Relaxed surfaces of Hf6NiAl2 (Ama2)

Miller indices refer to the conventional cell with roughly a = 6.6 Å, b = 13.5 Å, c = 7.8 Å. A slab's termination, or an adsorbate's site, needn't be the most stable one. Unless it was free, the lattice is the bulk crystal's, which may come from another functional.

A (100) slab (8 Al, 24 Hf and 4 Ni atoms), relaxed in r2SCAN with the first 18 atoms held:
36
Lattice="7.8209 0 0 3.9193 6.7679 0 0 0 26.6831" pbc="T T F"
Hf 3.91 1.358 10.813
Hf 0 0 10.9
Ni 5.474 4.07 10.9
Hf 8.606 4.065 10.988
Al 1.585 1.789 12.557
Hf 6.47 2.362 12.557
Hf 3.491 4.065 12.557
Hf 6.475 5.77 12.557
Al 9.389 6.349 12.557
Hf 8.606 4.065 14.126
Hf 0 0 14.213
Ni 5.474 4.07 14.213
Hf 3.91 1.358 14.301
Al 1.54 1.824 15.87
Hf 6.454 2.352 15.87
Hf 3.502 4.056 15.87
Hf 6.473 5.784 15.87
Al 9.398 6.292 15.87
Ni 5.492 4.073 7.669
Hf 3.969 1.462 7.78
Hf 8.42 4.064 7.77
Hf 3.988 6.643 7.786
Al 1.544 1.822 9.205
Al 9.39 6.296 9.206
Hf 6.463 2.328 9.299
Hf 3.477 4.059 9.297
Hf 6.474 5.802 9.298
Hf 3.913 1.363 17.461
Hf 3.926 6.754 17.493
Hf 8.573 4.062 17.555
Ni 5.484 4.07 17.728
Al 1.561 1.805 19.041
Al 9.391 6.318 19.04
Hf 6.498 2.266 19.077
Hf 3.408 4.056 19.068
Hf 6.51 5.858 19.084
